Relaxed structures from a DFT study of an adlayer of iPr-dad on Co/Si-terminated CoSi(100)

They can include metastable forms and reference structures, such as a clean host or a free molecule. Learned potentials proposed many of the starting structures, and made any amorphous part.

A slab (40 C, 64 Co, 80 H, 10 N and 64 Si atoms), relaxed in rev-vdW-DF2 with the first 64 atoms held:
258
Lattice="12.4992 0 0 0 12.4992 0 0 0 30" pbc="T T F"
Co 0 2.219 6
Co 6.25 2.219 6
Co 3.125 5.344 6
Co 9.374 5.344 6
Co 0 8.469 6
Co 6.25 8.469 6
Co 3.125 11.594 6
Co 9.374 11.594 6
Si 0.983 0 6.055
Si 7.232 0 6.055
Si 4.107 3.125 6.055
Si 10.357 3.125 6.055
Si 0.983 6.25 6.055
Si 7.232 6.25 6.055
Si 4.107 9.374 6.055
Si 10.357 9.374 6.055
Si 4.687 0.58 6.874
Si 10.937 0.58 6.874
Co 2.468 1.562 6.929
Co 8.718 1.562 6.929
Si 1.562 3.704 6.874
Si 7.812 3.704 6.874
Co 5.593 4.687 6.929
Co 11.842 4.687 6.929
Si 4.687 6.829 6.874
Si 10.937 6.829 6.874
Co 2.468 7.812 6.929
Co 8.718 7.812 6.929
Si 1.562 9.954 6.874
Si 7.812 9.954 6.874
Co 5.593 10.937 6.929
Co 11.842 10.937 6.929
Co 4.687 2.468 8.21
Co 10.937 2.468 8.21
Co 1.562 5.593 8.21
Co 7.812 5.593 8.21
Co 4.687 8.718 8.21
Co 10.937 8.718 8.21
Co 1.562 11.842 8.21
Co 7.812 11.842 8.21
Si 0.58 1.562 8.264
Si 6.829 1.562 8.264
Si 3.704 4.687 8.264
Si 9.954 4.687 8.264
Si 0.58 7.812 8.264
Si 6.829 7.812 8.264
Si 3.704 10.937 8.264
Si 9.954 10.937 8.264
Co 5.344 0 9.139
Co 11.594 0 9.139
Si 3.125 0.983 9.084
Si 9.374 0.983 9.084
Co 2.219 3.125 9.139
Co 8.469 3.125 9.139
Si 0 4.107 9.084
Si 6.25 4.107 9.084
Co 5.344 6.25 9.139
Co 11.594 6.25 9.139
Si 3.125 7.232 9.084
Si 9.374 7.232 9.084
Co 2.219 9.374 9.139
Co 8.469 9.374 9.139
Si 0 10.357 9.084
Si 6.25 10.357 9.084
Co 6.271 2.216 10.441
Co 12.493 2.239 10.378
Co 3.108 5.326 10.416
Co 9.389 5.365 10.434
Co 0 8.453 10.432
Co 6.275 8.483 10.416
Co 3.162 11.582 10.404
Si 0.995 12.463 10.431
Si 4.123 3.126 10.47
Si 10.344 3.156 10.491
Si 0.976 6.227 10.533
Si 7.223 6.247 10.509
Si 4.109 9.37 10.473
Si 10.367 9.373 10.512
Co 9.359 11.575 10.459
Si 7.239 12.484 10.529
Co 2.505 1.53 11.237
Si 4.728 0.572 11.315
Si 10.922 0.572 11.282
Si 1.554 3.691 11.308
Si 7.822 3.692 11.307
Si 4.659 6.805 11.269
Si 10.962 6.827 11.346
Co 2.472 7.761 11.321
Si 1.563 9.913 11.272
Si 7.834 9.948 11.34
Co 5.615 10.949 11.322
Co 8.729 1.498 11.395
Co 5.607 4.643 11.351
Co 11.825 4.713 11.398
Co 8.735 7.809 11.356
Co 11.841 10.953 11.37
Si 0.59 1.549 12.495
Co 1.608 11.818 12.52
Co 4.717 2.493 12.596
Co 10.979 2.483 12.564
Co 7.836 5.592 12.625
Co 4.692 8.697 12.559
Co 1.568 5.501 12.682
Co 10.99 8.728 12.666
Si 6.815 1.591 12.822
Si 3.66 4.613 12.763
Si 0.602 7.695 12.804
Si 6.836 7.741 12.842
Si 3.718 10.896 12.802
Si 9.997 10.909 12.797
Co 7.884 11.797 12.847
Si 9.987 4.695 12.863
Si 3.224 0.902 13.338
Co 8.508 3.102 13.377
Co 5.273 6.174 13.365
Co 2.182 9.306 13.361
Si 6.231 10.213 13.369
Co 11.729 0.113 13.533
Co 2.129 2.876 13.484
Si 9.439 7.154 13.471
Si 9.51 0.983 13.591
Co 8.431 9.224 13.557
Si 0.098 10.321 13.555
Co 5.285 12.414 13.608
Si 0.046 3.885 13.688
Si 6.431 4.031 13.713
Co 11.668 6.078 13.767
Si 3.284 7.323 13.809
H 1.598 0.02 14.9
C 7.947 12.022 14.897
C 0.508 0.061 15.004
N 0.654 2.537 15.013
C 4.882 5.191 15.041
C 12.328 1.32 15.074
H 8.479 3.502 15.109
N 8.848 0.614 15.204
H 3.837 4.899 15.157
H 1.755 8.674 15.166
N 12.29 11.357 15.178
H 6.936 12.382 15.161
C 5.051 6.585 15.272
H 3.231 3.294 15.443
N 5.846 4.209 15.42
H 0.004 8.921 15.415
N 8.315 9.653 15.468
N 11.986 6.618 15.577
N 3.83 7.27 15.556
H 3.86 9.606 15.575
N 4.997 0.042 15.693
H 11.444 1.421 15.706
H 10.054 2.808 15.747
C 11.837 5.265 15.737
H 5.97 7.001 15.695
H 10.372 8.14 15.68
H 2.993 11.132 15.656
C 8.155 10.878 15.807
C 8.977 2.897 15.93
C 0.915 8.555 15.891
H 5.827 10.665 15.879
H 7.246 1.653 16.006
H 4.555 2.021 15.986
H 7.908 5.685 16.001
H 1.529 6.487 16.043
H 2.144 4.555 16.082
H 0.244 4.726 16.051
H 1.94 1.544 16.245
C 8.338 1.563 16.177
H 7.813 7.804 16.178
C 3.717 10.503 16.19
C 1.445 2.523 16.295
C 2.536 3.547 16.261
H 9.732 5.33 16.337
C 0.658 7.127 16.279
C 4.5 1.01 16.409
C 5.048 11.237 16.405
H 10.014 12.032 16.427
C 8.429 8.636 16.543
C 9.866 8.197 16.645
H 11.615 9.998 16.58
C 11.919 11.043 16.6
C 10.716 4.992 16.677
H 8.833 3.529 16.802
C 6.229 4.559 16.812
H 1.149 9.169 16.756
H 5.371 8.782 16.928
H 8.097 11.119 16.874
C 7.467 5.441 16.978
C 3.614 7.489 17.006
H 2.739 0.105 17.136
H 5.416 5.226 17.102
H 9.929 7.211 17.111
H 2.797 8.206 17.099
H 3.092 3.552 17.208
H 3.289 10.21 17.155
H 1.544 10.865 17.187
C 10.787 11.847 17.172
H 10.404 8.897 17.301
H 11.154 0.32 17.523
H 6.533 2.494 17.459
H 7.19 6.38 17.473
C 3.553 0.719 17.552
H 12.22 2.026 17.556
C 0.676 2.562 17.61
H 8.224 4.988 17.615
C 4.858 8.126 17.637
C 0.594 11.234 17.568
C 8.566 1.191 17.663
H 2.375 5.746 17.653
C 6.079 3.422 17.797
N 11.026 4.564 17.839
C 0.363 7.097 17.797
H 0.716 12.298 17.818
H 8.269 0.165 17.911
H 9.615 1.325 17.942
H 5.01 3.228 17.928
H 0.438 3.583 17.921
C 3.276 6.293 17.922
C 5.473 11.369 17.881
H 4.101 5.576 17.985
H 5.569 7.357 17.967
H 11.922 7.625 17.996
C 8.011 8.997 17.968
H 10.364 11.329 18.05
H 6.946 9.162 18.095
H 6.175 10.583 18.148
H 5.983 12.325 18.065
H 0.26 6.076 18.185
H 7.989 1.858 18.312
H 1.29 2.08 18.386
H 1.156 7.614 18.352
H 8.57 9.86 18.361
H 4.576 8.708 18.528
H 0.373 10.706 18.511
H 8.276 8.143 18.61
H 4.626 11.292 18.57
H 9.167 3.973 18.718
N 3.381 0.961 18.793
H 6.493 3.694 18.784
H 3.131 6.688 18.941
C 10.155 4.393 18.995
H 9.422 6.451 19.053
H 5.31 1.743 19.277
H 3.538 3.597 19.431
H 10.959 2.417 19.482
C 4.318 1.563 19.725
C 9.931 5.731 19.706
C 10.805 3.394 19.959
H 10.897 6.165 20.006
C 3.721 2.877 20.241
H 11.788 3.769 20.285
H 9.319 5.588 20.61
H 4.953 12.143 20.577
H 2.758 2.676 20.734
H 10.17 3.249 20.846
C 4.495 0.589 20.899
H 4.401 3.342 20.97
H 3.518 0.364 21.351
H 5.146 1.041 21.663

A slab (64 Co and 64 Si atoms), relaxed in rev-vdW-DF2 with the first 64 atoms held:
128
Lattice="12.4992 0 0 0 12.4992 0 0 0 30" pbc="T T F"
Co 0 2.219 6
Co 6.25 2.219 6
Co 3.125 5.344 6
Co 9.374 5.344 6
Co 0 8.469 6
Co 6.25 8.469 6
Co 3.125 11.594 6
Co 9.374 11.594 6
Si 0.983 0 6.055
Si 7.232 0 6.055
Si 4.107 3.125 6.055
Si 10.357 3.125 6.055
Si 0.983 6.25 6.055
Si 7.232 6.25 6.055
Si 4.107 9.374 6.055
Si 10.357 9.374 6.055
Si 4.687 0.58 6.874
Si 10.937 0.58 6.874
Co 2.468 1.562 6.929
Co 8.718 1.562 6.929
Si 1.562 3.704 6.874
Si 7.812 3.704 6.874
Co 5.593 4.687 6.929
Co 11.842 4.687 6.929
Si 4.687 6.829 6.874
Si 10.937 6.829 6.874
Co 2.468 7.812 6.929
Co 8.718 7.812 6.929
Si 1.562 9.954 6.874
Si 7.812 9.954 6.874
Co 5.593 10.937 6.929
Co 11.842 10.937 6.929
Co 4.687 2.468 8.21
Co 10.937 2.468 8.21
Co 1.562 5.593 8.21
Co 7.812 5.593 8.21
Co 4.687 8.718 8.21
Co 10.937 8.718 8.21
Co 1.562 11.842 8.21
Co 7.812 11.842 8.21
Si 0.58 1.562 8.264
Si 6.829 1.562 8.264
Si 3.704 4.687 8.264
Si 9.954 4.687 8.264
Si 0.58 7.812 8.264
Si 6.829 7.812 8.264
Si 3.704 10.937 8.264
Si 9.954 10.937 8.264
Co 5.344 0 9.139
Co 11.594 0 9.139
Si 3.125 0.983 9.084
Si 9.374 0.983 9.084
Co 2.219 3.125 9.139
Co 8.469 3.125 9.139
Si 0 4.107 9.084
Si 6.25 4.107 9.084
Co 5.344 6.25 9.139
Co 11.594 6.25 9.139
Si 3.125 7.232 9.084
Si 9.374 7.232 9.084
Co 2.219 9.374 9.139
Co 8.469 9.374 9.139
Si 0 10.357 9.084
Si 6.25 10.357 9.084
Co 0.013 2.216 10.427
Co 6.262 2.216 10.427
Co 3.137 5.341 10.427
Co 9.387 5.341 10.427
Co 0.013 8.466 10.427
Co 6.262 8.466 10.427
Co 3.137 11.59 10.427
Co 9.387 11.591 10.427
Si 7.233 -0.001 10.492
Si 4.109 3.123 10.492
Si 10.358 3.123 10.492
Si 0.984 6.248 10.492
Si 7.234 6.248 10.492
Si 4.109 9.373 10.492
Si 10.358 9.373 10.492
Si 0.984 12.498 10.492
Si 4.695 0.571 11.303
Si 10.943 0.571 11.303
Co 2.486 1.537 11.312
Co 8.735 1.538 11.312
Si 1.57 3.696 11.303
Si 7.819 3.696 11.303
Co 5.61 4.662 11.312
Co 11.86 4.662 11.312
Si 4.694 6.821 11.303
Si 10.944 6.821 11.303
Co 2.486 7.787 11.312
Co 8.735 7.787 11.312
Si 1.569 9.946 11.303
Si 7.819 9.946 11.303
Co 5.61 10.912 11.312
Co 11.86 10.912 11.312
Co 4.735 2.491 12.612
Co 10.985 2.49 12.611
Co 1.61 5.616 12.611
Co 7.86 5.616 12.612
Co 4.735 8.741 12.611
Co 10.984 8.741 12.611
Co 1.611 11.865 12.612
Co 7.859 11.866 12.612
Si 0.609 1.545 12.837
Si 6.859 1.544 12.838
Si 3.734 4.67 12.837
Si 9.983 4.669 12.837
Si 0.609 7.795 12.837
Si 6.859 7.795 12.837
Si 3.734 10.919 12.838
Si 9.983 10.921 12.837
Co 2.213 3.075 13.408
Co 8.462 3.074 13.409
Co 5.338 6.2 13.408
Co 11.587 6.199 13.408
Co 2.213 9.325 13.409
Co 8.463 9.325 13.408
Co 5.337 12.449 13.409
Co 11.588 12.45 13.409
Si 3.223 0.947 13.473
Si 9.473 0.947 13.473
Si 0.099 4.072 13.473
Si 6.348 4.072 13.473
Si 3.223 7.197 13.473
Si 9.473 7.197 13.473
Si 0.098 10.322 13.473
Si 6.348 10.321 13.473
